Relaxed structures: Lu3Si5 on ZnSe(110)

The contact is strained to fit the semiconductor's face, in one or more orientations, and the learned potential PET-MAD chose the terminations. DFT then relaxed each cell, with the semiconductor's middle held.

A periodic cell with two interfaces (Lu30Se55Si40Zn51), relaxed in r2SCAN:
176
Lattice="8.0145 0 0 0 11.3342 0 -2.0114 1.0282 41.2497" pbc="T T T"
Zn 2.004 2.834 0
Zn 6.011 2.834 0
Se 0 4.25 0
Se 4.007 4.25 0
Zn 2.004 8.501 0
Zn 6.011 8.501 0
Se 0 9.917 0
Se 4.007 9.917 0
Se 2.004 1.417 2.004
Se 6.011 1.417 2.004
Zn 0 5.667 2.004
Zn 4.007 5.667 2.004
Se 2.004 7.084 2.004
Se 6.011 7.084 2.004
Zn 0 11.334 2.004
Zn 4.007 11.334 2.004
Zn 2.004 2.834 4.007
Zn 6.011 2.834 4.007
Se 0 4.25 4.007
Se 4.007 4.25 4.007
Zn 2.004 8.501 4.007
Zn 6.011 8.501 4.007
Se 0 9.917 4.007
Se 4.007 9.917 4.007
Se 2.004 1.417 6.011
Se 6.011 1.417 6.011
Zn 0 5.667 6.011
Zn 4.007 5.667 6.011
Se 2.004 7.084 6.011
Se 6.011 7.084 6.011
Zn 0 11.334 6.011
Zn 4.007 11.334 6.011
Zn 2.002 2.871 7.955
Zn 6.01 2.862 8.006
Se 0.003 4.274 8.039
Se 4.002 4.274 8.039
Zn 2.002 8.485 8.028
Zn 6.01 8.519 7.997
Se 0.005 9.922 8.044
Se 4 9.922 8.044
Se 2 1.49 9.927
Se 6.008 7.004 9.931
Se 6.008 1.49 10.02
Se 2.001 7.056 10.044
Zn -0.008 11.43 10.004
Zn 4.009 11.431 10.003
Zn -0.011 5.605 10.134
Zn 4.013 5.604 10.133
Zn 6.006 8.441 11.825
Zn 1.998 3.047 11.911
Zn 1.999 8.626 11.908
Se -0.121 9.983 12.087
Se 4.12 9.985 12.087
Se -0.09 4.28 12.231
Se 4.086 4.28 12.231
Zn 6.005 2.585 12.332
Se 1.996 1.142 13.303
Zn 6.003 11.606 13.344
Se 6.002 7.329 14.027
Se 1.996 7.352 14.002
Lu -0.005 5.463 14.863
Lu 3.994 5.462 14.863
Lu 0.022 9.215 14.982
Lu 3.967 9.216 14.982
Lu 0.031 1.763 15.058
Lu 3.958 1.763 15.059
Si 6.002 3.605 15.801
Si 6.002 11.139 15.801
Si 1.995 3.659 15.893
Si 1.994 11.045 15.89
Si 6.001 5.696 16.94
Si 1.994 5.789 16.919
Si 6.001 9.068 17.037
Si 1.994 9.038 17.148
Si 1.994 1.691 17.235
Si 6.001 1.706 17.235
Lu -0.007 11.086 18.083
Lu 3.995 11.086 18.083
Lu -0.008 3.601 18.168
Lu 3.996 3.601 18.168
Lu -0.029 7.391 18.298
Lu 4.017 7.392 18.298
Si 1.994 5.44 19.228
Si 6.002 5.415 19.243
Si 6.001 9.564 19.417
Si 1.994 9.613 19.496
Si 6.001 0.98 19.64
Si 1.994 1.072 19.587
Si 1.994 3.406 20.338
Si 6.001 3.369 20.323
Si 1.994 7.409 20.423
Si 6.001 7.39 20.434
Lu -0.017 5.407 21.366
Lu 4.005 5.407 21.366
Lu -0.003 1.732 21.492
Lu 3.991 1.732 21.492
Lu -0.024 9.129 21.486
Lu 4.012 9.129 21.486
Si 1.994 11.088 22.088
Si 6.001 11.092 22.088
Si 1.994 3.869 22.7
Si 6.001 3.871 22.717
Si 1.994 6.949 22.756
Si 6.001 6.934 22.774
Si 1.994 1.639 23.577
Si 6.001 1.635 23.558
Si 1.994 9.202 23.566
Si 6.001 9.194 23.6
Lu -0.005 11.09 24.549
Lu 3.993 11.09 24.55
Lu 0.002 3.412 24.741
Lu 3.986 3.412 24.741
Lu 0.002 7.428 24.753
Lu 3.987 7.428 24.754
Si 6.002 5.377 25.378
Si 1.994 5.435 25.482
Si 6.001 1.347 25.878
Si 1.994 1.363 25.91
Si 1.993 9.471 25.904
Si 6.002 9.507 25.944
Si 6.003 7.314 26.835
Si 6.002 3.467 26.946
Si 1.995 3.481 26.99
Si 1.994 7.349 26.989
Lu -0.046 5.408 27.748
Lu 4.035 5.408 27.748
Lu -0.022 1.542 27.901
Lu 4.01 1.542 27.901
Lu 0.001 9.246 27.974
Lu 3.987 9.248 27.972
Se 6.002 11.13 29.025
Se 1.994 11.008 29.069
Zn 5.994 7.493 29.188
Zn 1.994 3.154 29.487
Se 1.995 5.506 29.612
Se 6.003 5.125 29.746
Se 0.062 2.338 31.111
Se 3.929 2.338 31.11
Se -0.059 8.284 31.139
Se 4.052 8.285 31.14
Zn 6.003 0.958 31.175
Zn 1.996 0.779 31.294
Zn 1.997 6.999 31.472
Zn 6.005 6.771 31.621
Zn 0.043 3.8 33.151
Zn 3.949 3.8 33.15
Zn -0.052 9.536 33.224
Zn 4.043 9.537 33.225
Se 6.003 10.985 33.244
Se 1.996 5.289 33.256
Se 1.995 10.86 33.328
Se 6.003 5.161 33.368
Zn 1.996 1.028 35.239
Zn 6.003 1.028 35.239
Se -0.008 2.445 35.239
Se 4 2.445 35.239
Zn 1.996 6.695 35.239
Zn 6.003 6.695 35.239
Se -0.008 8.112 35.239
Se 4 8.112 35.239
Zn -0.008 3.862 37.242
Zn 4 3.862 37.242
Se 1.996 5.279 37.242
Se 6.003 5.279 37.242
Zn -0.008 9.529 37.242
Zn 4 9.529 37.242
Se 1.996 10.946 37.242
Se 6.003 10.946 37.242
Zn 1.996 1.028 39.246
Zn 6.003 1.028 39.246
Se -0.008 2.445 39.246
Se 4 2.445 39.246
Zn 1.996 6.695 39.246
Zn 6.003 6.695 39.246
Se -0.008 8.112 39.246
Se 4 8.112 39.246
